Relaxed surfaces of ZnO2 (Pa-3)

Miller indices refer to the conventional cell with roughly a = 5.0 Å. A slab's termination, or an adsorbate's site, needn't be the most stable one. Unless it was free, the lattice is the bulk crystal's, which may come from another functional.

A (100) slab (24 O and 12 Zn atoms), relaxed in r2SCAN:
36
Lattice="4.8726 0 0 0 4.8726 0 0 0 26.9768" pbc="T T F"
O 1.974 1.93 6.969
O 0.463 4.367 6.969
Zn 2.382 0.005 7.456
Zn 0.054 2.441 7.456
O 4.435 0.41 7.731
O 2.874 2.846 7.731
O 2.002 0.448 9.433
O 0.435 2.884 9.433
Zn 4.857 0.021 9.808
Zn 2.452 2.458 9.808
O 4.443 2.018 10.265
O 2.865 4.454 10.265
O 2.013 2.023 11.836
O 0.423 4.459 11.836
Zn 2.431 0.013 12.276
Zn 0.006 2.45 12.276
O 4.443 0.441 12.696
O 2.865 2.877 12.696
O 2.007 0.441 14.281
O 0.429 2.877 14.281
Zn 4.867 0.013 14.7
Zn 2.442 2.45 14.7
O 4.449 2.023 15.141
O 2.86 4.459 15.141
O 2.007 2.018 16.711
O 0.429 4.454 16.711
Zn 2.421 0.021 17.169
Zn 0.016 2.458 17.169
O 4.438 0.448 17.544
O 2.871 2.884 17.544
O 1.999 0.41 19.246
O 0.438 2.846 19.246
Zn 4.818 0.005 19.521
Zn 2.491 2.441 19.521
O 4.41 1.93 20.008
O 2.899 4.367 20.008

A (211) slab (48 O and 24 Zn atoms), relaxed in r2SCAN with the first 27 atoms held:
72
Lattice="6.8909 0 0 0 8.4396 0 0 0 26.2246" pbc="T T F"
Zn 0 2.813 10.948
Zn 3.445 2.813 10.948
O 4.05 7.28 11.298
O 5.773 1.16 11.594
O 0 6.786 11.647
O 1.723 0.666 11.943
O 1.723 2.147 11.943
Zn 1.723 5.626 11.943
Zn 5.168 5.626 11.943
O 3.445 4.467 12.239
O 4.563 1.653 12.292
O 6.286 3.973 12.589
Zn 0 0 12.938
Zn 3.445 0 12.938
O 0.605 4.467 13.287
O 3.445 3.973 13.636
O 2.327 6.786 13.583
Zn 1.723 2.813 13.932
Zn 5.168 2.813 13.932
O 5.168 6.292 13.932
O 5.168 7.774 13.932
O 0 1.653 14.229
O 1.118 7.28 14.281
O 2.841 1.16 14.578
Zn 0 5.626 14.927
Zn 3.445 5.626 14.927
O 4.05 1.653 15.276
O 3.49 2.474 7.236
O 0.032 3.887 7.549
O 5.636 6.761 7.48
Zn 0.004 8.121 7.567
Zn 3.47 0.669 7.842
Zn 5.265 3.003 7.865
Zn 1.727 3.073 7.889
O 1.829 6.333 7.917
O 1.824 7.835 7.89
O 4.53 7.39 8.268
O 6.285 1.214 8.535
Zn 0.009 5.448 8.734
Zn 3.405 5.788 9.032
O 0.643 1.67 9.22
O 2.36 4.045 9.589
O 3.444 1.098 9.739
O 5.132 3.517 9.91
O 5.134 5.007 9.857
Zn 1.764 0.068 10.041
Zn 5.109 0.05 10.05
O 6.888 7.305 10.235
O 1.127 4.504 10.284
O 2.817 6.811 10.65
O 0.006 1.179 15.619
O 5.78 3.944 15.552
O 1.74 4.952 15.813
O 1.722 3.492 15.918
Zn 1.708 0.026 15.961
Zn 5.191 0.032 15.965
O 4.565 4.435 16.205
O 3.462 7.256 16.261
O 6.307 6.85 16.554
Zn 3.441 2.86 16.92
Zn 0.019 3.032 17.166
O 0.65 7.269 17.188
O 2.247 1.335 17.485
O 3.456 6.606 17.552
O 5.129 0.812 17.828
O 5.146 2.147 17.794
Zn 1.646 5.635 17.823
Zn 5.252 5.583 17.851
O 1.156 1.729 18.158
O 0.02 4.707 18.159
O 2.932 4.152 18.492
O 4.041 4.576 19.105
